Relaxed structures: P42/mnm SnO2(101) on P3121 GaPO4(10-10)

2 cells of SnO2(101) on 1 of GaPO4(10-10), with [010] along [1-210]; the film is strained by +1.9% and −3.8% in the plane and +0.8% along its normal. The learned potential PET-MAD placed the film on the substrate, for up to three pairs of terminations. DFT then relaxed up to 6 Å on each side of the interface, with the rest of the substrate held and the rest of the film rigid, and the same atoms of each slab alone.

The interface (15 Ga, 116 O, 15 P and 28 Sn atoms), relaxed in r2SCAN+rVV10:
174
Lattice="4.8423 0 0 0 11.0317 0 0 0 56" pbc="T T F"
O 4.493 2.232 6.923
O 2.364 1.399 8.057
P 3.863 1.833 8.167
Ga 1.389 0.32 9.039
O 4.492 0.606 8.956
O 3.604 8.827 9.24
O 3.915 2.981 9.275
P 2.81 9.055 10.443
O 1.82 10.299 10.389
O 1.912 7.865 10.868
Ga 3.429 2.827 10.953
O 1.737 2.086 11.116
O 3.676 9.445 11.728
O 3.671 4.29 11.933
O 4.412 1.424 12.147
O 4.296 6.685 12.254
Ga 1.127 7.382 12.395
P 1.09 1.75 12.472
P 3.524 5.516 12.845
Ga 3.424 10.819 12.82
O 2.058 5.906 13.028
O 1.767 0.549 13.118
O 1.188 2.978 13.361
O 1.146 8.8 13.579
O 4.077 5.123 14.227
O 4.194 10.399 14.418
Ga 0.229 3.677 14.751
P 0.236 9.193 14.751
O 4.194 7.987 15.085
O 4.077 2.231 15.275
O 1.139 9.586 15.924
O 1.246 4.31 16.12
O 2.047 1.446 16.448
O 1.823 6.722 16.453
P 3.514 1.839 16.644
Ga 3.517 7.354 16.65
Ga 1.096 0 17.047
P 1.093 5.516 17.052
O 4.245 0.633 17.243
O 4.468 5.908 17.249
O 3.668 3.044 17.576
O 3.561 8.8 17.773
O 1.656 5.123 18.421
O 1.773 10.399 18.612
Ga 2.65 3.677 18.945
P 2.657 9.193 18.945
O 1.773 7.987 19.278
O 1.656 2.231 19.469
O 3.561 9.586 20.117
O 3.668 4.31 20.314
O 4.468 1.446 20.641
O 4.245 6.722 20.647
P 1.093 1.839 20.837
Ga 1.096 7.354 20.843
Ga 3.517 0 21.24
P 3.514 5.516 21.246
O 1.823 0.633 21.437
O 2.047 5.908 21.442
O 1.246 3.044 21.77
O 1.139 8.8 21.966
O 4.077 5.123 22.615
O 4.194 10.399 22.805
Ga 0.229 3.677 23.139
P 0.236 9.193 23.139
O 4.194 7.987 23.472
O 4.077 2.231 23.663
O 1.121 9.586 24.333
O 1.323 4.324 24.408
O 1.845 6.79 24.508
O 2.093 1.442 24.947
Ga 3.476 7.468 25.044
P 3.569 1.842 25.072
P 1.246 5.596 25.237
Ga 1.165 10.994 25.54
O 4.316 0.636 25.637
O 4.563 5.906 25.558
O 3.758 3.045 26.004
O 3.33 8.614 26.388
O 1.989 5.33 26.529
Ga 3.636 4.642 26.845
O 1.732 10.349 27.122
P 2.292 8.963 27.524
O 1.191 7.889 27.655
O 4.766 4.791 28.205
O 2.952 8.944 28.893
O 2.749 5.894 28.965
P 4.079 5.341 29.508
Ga 1.777 7.389 29.485
O 0.039 6.572 30.053
O 3.98 4.191 30.452
O 2.062 7.699 31.285
O 2.089 2.112 31.361
O 1.396 10.37 31.369
O 1.563 4.977 31.468
Sn 0.738 0.993 32.241
Sn 2.897 3.72 32.177
Sn 2.85 9.317 32.221
Sn 0.612 6.441 32.266
O 4.47 8.186 32.888
O 3.894 10.956 32.927
O 4.494 2.633 32.969
O 3.9 5.41 33.037
O 1.468 1.143 34.127
O 2.077 3.903 34.1
O 1.503 6.738 34.071
O 2.069 9.44 34.086
Sn 0.541 2.826 34.849
Sn 3.007 0.068 34.86
Sn 2.981 5.553 34.863
Sn 0.532 8.334 34.851
O 3.921 1.685 35.689
O 4.471 4.446 35.695
O 3.905 7.204 35.672
O 4.474 9.961 35.669
O 2.029 0.207 36.694
O 1.507 2.964 36.695
O 2.029 5.723 36.694
O 1.507 8.48 36.695
Sn 2.979 1.806 37.53
Sn 0.558 4.564 37.53
Sn 2.979 7.322 37.53
Sn 0.558 10.08 37.53
O 4.451 0.649 38.365
O 3.928 3.408 38.364
O 4.451 6.165 38.365
O 3.928 8.924 38.364
O 2.029 1.932 39.372
O 1.507 4.689 39.373
O 2.029 7.448 39.372
O 1.507 10.205 39.373
Sn 0.558 0.773 40.208
Sn 2.979 3.53 40.207
Sn 0.558 6.289 40.208
Sn 2.979 9.046 40.207
O 4.451 2.373 41.042
O 3.928 5.132 41.041
O 4.451 7.889 41.042
O 3.928 10.648 41.041
O 2.029 3.656 42.05
O 2.029 9.172 42.05
O 1.507 0.897 42.05
O 1.507 6.413 42.05
Sn 0.558 2.497 42.886
Sn 2.979 5.255 42.885
Sn 0.558 8.013 42.886
Sn 2.979 10.771 42.885
O 3.928 1.341 43.719
O 4.451 4.098 43.72
O 3.928 6.857 43.719
O 4.451 9.614 43.72
O 1.484 2.616 44.734
O 2.053 5.374 44.733
O 1.484 8.132 44.734
O 2.053 10.89 44.733
Sn 2.952 1.486 45.564
Sn 0.586 4.245 45.564
Sn 2.952 7.002 45.564
Sn 0.586 9.761 45.564
O 4.493 0.385 46.295
O 3.889 3.141 46.294
O 4.493 5.901 46.295
O 3.889 8.657 46.294
O 2.078 1.64 47.487
O 1.459 4.397 47.487
O 2.078 7.156 47.487
O 1.459 9.913 47.487
Sn 0.391 0.56 48.185
Sn 3.149 3.319 48.182
Sn 0.391 6.076 48.185
Sn 3.149 8.835 48.182
O 3.823 4.943 49.048
O 3.823 10.459 49.048
O 4.554 2.183 49.052
O 4.554 7.699 49.052

The strained slab of P42/mnm SnO2(101) alone (56 O and 28 Sn atoms), relaxed in r2SCAN+rVV10:
84
Lattice="4.8423 0 0 0 11.0317 0 0 0 30.72" pbc="T T F"
O 2.083 2.136 6.525
O 1.363 4.894 6.526
O 2.084 7.651 6.525
O 1.362 10.409 6.526
Sn 0.68 0.996 7.39
Sn 2.767 3.754 7.389
Sn 0.68 6.513 7.39
Sn 2.766 9.27 7.389
O 4.453 2.671 8.086
O 3.835 5.43 8.085
O 4.453 8.187 8.086
O 3.836 10.945 8.085
O 1.423 1.17 9.271
O 2.024 3.927 9.271
O 1.423 6.686 9.271
O 2.024 9.443 9.271
Sn 2.96 0.067 10.007
Sn 0.486 2.825 10.007
Sn 2.96 5.583 10.007
Sn 0.486 8.341 10.007
O 3.861 1.698 10.831
O 4.427 4.456 10.831
O 3.861 7.214 10.831
O 4.427 9.972 10.831
O 1.984 0.215 11.847
O 1.462 2.972 11.848
O 1.984 5.731 11.847
O 1.462 8.488 11.848
Sn 2.934 1.813 12.682
Sn 0.513 4.572 12.683
Sn 2.934 7.329 12.682
Sn 0.513 10.087 12.683
O 4.405 0.656 13.518
O 3.882 3.415 13.516
O 4.405 6.172 13.518
O 3.882 8.931 13.516
O 1.984 1.939 14.525
O 1.462 4.696 14.525
O 1.984 7.455 14.525
O 1.462 10.212 14.525
Sn 0.513 0.78 15.36
Sn 2.934 3.538 15.36
Sn 0.513 6.296 15.36
Sn 2.934 9.054 15.36
O 4.405 2.381 16.195
O 3.882 5.14 16.194
O 4.405 7.896 16.195
O 3.882 10.656 16.194
O 1.462 0.905 17.203
O 1.984 3.664 17.203
O 1.462 6.421 17.203
O 1.984 9.18 17.203
Sn 0.513 2.505 18.038
Sn 2.934 5.262 18.038
Sn 0.513 8.021 18.038
Sn 2.934 10.778 18.038
O 3.882 1.348 18.872
O 4.405 4.105 18.873
O 3.882 6.864 18.872
O 4.405 9.621 18.873
O 1.439 2.624 19.887
O 2.007 5.381 19.886
O 1.439 8.139 19.887
O 2.007 10.897 19.886
Sn 2.907 1.494 20.717
Sn 0.54 4.253 20.717
Sn 2.907 7.01 20.717
Sn 0.54 9.769 20.717
O 4.447 0.392 21.448
O 3.844 3.149 21.447
O 4.447 5.908 21.448
O 3.844 8.665 21.447
O 2.033 1.647 22.64
O 1.414 4.405 22.64
O 2.033 7.163 22.64
O 1.414 9.921 22.64
Sn 0.346 0.568 23.337
Sn 3.104 3.327 23.335
Sn 0.346 6.083 23.337
Sn 3.104 8.843 23.335
O 4.509 2.19 24.204
O 3.778 4.951 24.201
O 4.509 7.706 24.204
O 3.778 10.466 24.201
